Relaxed structures: Fdd2 Y3Ge5(001) on P-4m2 InGaAs2(112) [zincblende (110)]

2 cells of Y3Ge5(001) on 2 of InGaAs2(112), with [100] along [1-10]; the film is strained by +1.6% and −3.9% in the plane and +0.9% along its normal. The learned potential PET-MAD placed the film on the substrate, for up to three pairs of terminations. DFT then relaxed up to 6 Å on each side of the interface, with the rest of the substrate held and the rest of the film rigid, and the same atoms of each slab alone.

The interface (44 As, 22 Ga, 40 Ge, 22 In and 24 Y atoms), relaxed in r2SCAN+rVV10:
152
Lattice="5.8388 0 0 0 16.6428 0 0 0 50.4" pbc="T T F"
As 4.31 1.678 7.321
As 4.31 9.999 7.321
As 4.081 6.077 7.482
As 4.081 14.399 7.482
In 5.426 3.92 8.06
Ga 5.42 8.002 8.126
In 5.426 12.241 8.06
Ga 5.42 16.324 8.126
In 2.943 1.801 9.595
In 2.943 10.122 9.595
Ga 2.927 5.968 9.672
As 1.466 7.96 9.662
Ga 2.927 14.289 9.672
As 1.466 16.282 9.662
As 1.476 3.971 9.83
As 1.476 12.292 9.83
As 4.37 5.916 11.713
As 4.37 14.237 11.713
Ga 5.822 3.903 11.826
In 5.821 8.094 11.831
Ga 5.822 12.225 11.826
In 5.821 16.416 11.831
As 4.333 1.921 11.854
As 4.333 10.242 11.854
As 1.46 3.852 13.802
As 1.46 12.174 13.802
Ga 2.919 1.857 13.885
In 2.919 6.018 13.885
Ga 2.919 10.178 13.885
In 2.919 14.339 13.885
As 1.46 8.183 13.969
As 1.46 16.505 13.969
As 4.379 1.804 15.882
As 4.379 10.125 15.882
In 0 3.969 15.965
As 4.379 6.135 16.049
Ga 0 8.13 15.965
In 0 12.291 15.965
As 4.379 14.456 16.049
Ga 0 16.451 15.965
In 2.919 1.921 18.045
Ga 2.919 6.082 18.045
As 1.46 8.077 17.962
In 2.919 10.242 18.045
Ga 2.919 14.403 18.045
As 1.46 16.398 17.962
As 1.46 4.086 18.129
As 1.46 12.408 18.129
As 4.379 6.028 20.042
As 4.379 14.35 20.042
Ga 0 4.033 20.126
In 0 8.194 20.126
Ga 0 12.354 20.126
In 0 16.515 20.126
As 4.379 2.038 20.209
As 4.379 10.359 20.209
As 1.46 3.98 22.122
As 1.46 12.301 22.122
Ga 2.919 1.985 22.206
In 2.919 6.145 22.206
Ga 2.919 10.306 22.206
In 2.919 14.467 22.206
As 1.46 8.311 22.29
As 1.46 16.632 22.29
As 4.334 1.921 24.247
As 4.336 10.184 24.225
In 5.765 12.339 24.201
In 0.006 4.06 24.302
Ga 0.023 8.246 24.296
As 4.434 14.578 24.307
Ga 5.834 16.605 24.274
As 4.402 6.245 24.399
As 1.503 12.477 26.228
Ga 2.894 14.489 26.194
As 1.463 8.2 26.314
As 1.42 16.446 26.295
As 1.534 4.178 26.447
Ga 2.912 6.221 26.387
In 2.948 1.938 26.502
In 2.989 10.343 26.482
Ga 0.147 12.469 28.256
As 4.228 14.28 28.271
Ga 0.013 4.372 28.351
As 4.751 2.1 28.462
As 4.216 6.166 28.539
In 5.802 8.29 28.465
In 0.218 16.328 28.643
As 4.444 10.557 28.66
Ge 2.361 13.311 29.548
Ge 3.46 0.836 30.164
Ge 1.43 3.869 30.301
Ge 1.438 9.537 30.336
Ge 1.132 15.08 30.869
Ge 4.094 6.657 31.137
Y 4.167 3.814 31.15
Y 4.125 9.532 31.43
Y 1.197 6.695 31.488
Y 4.051 14.935 31.465
Y 0.984 1.182 31.584
Y 1.051 12.132 31.659
Ge 3.949 1.166 32.614
Ge 4.073 12.186 32.605
Ge 1.072 3.97 32.704
Ge 1.016 9.356 32.748
Ge 5.145 5.508 33.604
Ge 2.838 7.881 33.686
Ge 2.338 13.797 33.674
Ge 5.694 16.148 33.68
Ge 2.499 2.551 34.186
Ge 5.46 10.84 34.288
Y 5.426 2.524 34.935
Y 2.547 10.836 34.944
Y 5.524 8.011 35.05
Y 2.6 16.372 35.011
Y 2.485 5.334 35.061
Y 5.406 13.64 35.056
Ge 5.469 5.228 36.146
Ge 2.549 13.549 36.146
Ge 2.538 8.137 36.15
Ge 5.458 16.458 36.15
Ge 1.43 1.455 37.109
Ge 3.658 3.593 37.11
Ge 4.349 9.776 37.109
Ge 0.739 11.914 37.11
Ge 1.082 6.683 37.63
Ge 4.001 15.005 37.63
Y 4.002 6.681 38.409
Y 1.082 15.003 38.409
Y 4.03 1.118 38.537
Y 1.057 3.927 38.541
Y 1.11 9.44 38.537
Y 3.977 12.248 38.541
Ge 0.972 1.074 39.603
Ge 4.115 3.966 39.605
Ge 3.892 9.395 39.603
Ge 1.195 12.288 39.605
Ge 2.383 5.461 40.672
Ge 5.629 7.908 40.673
Ge 5.302 13.783 40.672
Ge 2.709 16.23 40.673
Ge 5.464 2.525 41.2
Ge 2.545 10.847 41.2
Y 2.544 2.523 41.829
Y 5.463 10.844 41.829
Y 5.425 5.358 42.121
Y 2.574 8.014 42.118
Y 2.506 13.68 42.121
Y 5.494 16.335 42.118
Ge 2.554 5.163 43.107
Ge 5.44 8.208 43.111
Ge 5.474 13.484 43.107
Ge 2.521 16.529 43.111

The strained slab of Fdd2 Y3Ge5(001) alone (40 Ge and 24 Y atoms), relaxed in r2SCAN+rVV10:
64
Lattice="5.8388 0 0 0 16.6428 0 0 0 25.92" pbc="T T F"
Ge 4.025 1.001 6.475
Ge 1.097 3.985 6.475
Ge 1.105 9.323 6.475
Ge 4.016 12.306 6.475
Y 4.035 3.777 7.649
Y 1.115 12.099 7.65
Y 1.091 1.21 7.65
Y 4.011 9.532 7.651
Y 1.103 6.654 7.755
Y 4.022 14.976 7.755
Ge 4.022 6.655 8.172
Ge 1.102 14.976 8.171
Ge 3.978 1.12 8.9
Ge 1.15 3.87 8.9
Ge 1.059 9.441 8.901
Ge 4.069 12.192 8.9
Ge 5.3 5.339 9.995
Ge 2.741 7.967 9.997
Ge 2.38 13.661 9.995
Ge 5.661 16.288 9.997
Ge 2.561 2.492 10.409
Ge 5.48 10.813 10.408
Y 5.481 2.493 11.222
Y 2.562 10.814 11.223
Y 2.528 5.316 11.287
Y 5.515 7.99 11.287
Y 5.447 13.637 11.287
Y 2.595 16.312 11.287
Ge 5.487 5.198 12.454
Ge 2.557 8.108 12.458
Ge 2.568 13.52 12.454
Ge 5.476 16.429 12.458
Ge 1.449 1.425 13.417
Ge 3.677 3.564 13.418
Ge 4.368 9.747 13.417
Ge 0.758 11.885 13.418
Ge 1.101 6.654 13.938
Ge 4.02 14.975 13.938
Y 4.021 6.652 14.717
Y 1.101 14.973 14.717
Y 4.048 1.089 14.845
Y 1.076 3.898 14.849
Y 1.129 9.41 14.845
Y 3.995 12.219 14.849
Ge 0.991 1.045 15.911
Ge 4.134 3.937 15.912
Ge 3.911 9.366 15.911
Ge 1.214 12.259 15.912
Ge 2.402 5.432 16.979
Ge 5.647 7.879 16.981
Ge 5.321 13.753 16.979
Ge 2.728 16.201 16.981
Ge 5.483 2.496 17.508
Ge 2.564 10.817 17.508
Y 2.563 2.494 18.137
Y 5.482 10.815 18.137
Y 5.444 5.329 18.429
Y 2.593 7.985 18.426
Y 2.524 13.65 18.429
Y 5.513 16.306 18.426
Ge 2.573 5.133 19.415
Ge 5.459 8.178 19.419
Ge 5.493 13.455 19.415
Ge 2.54 16.5 19.419
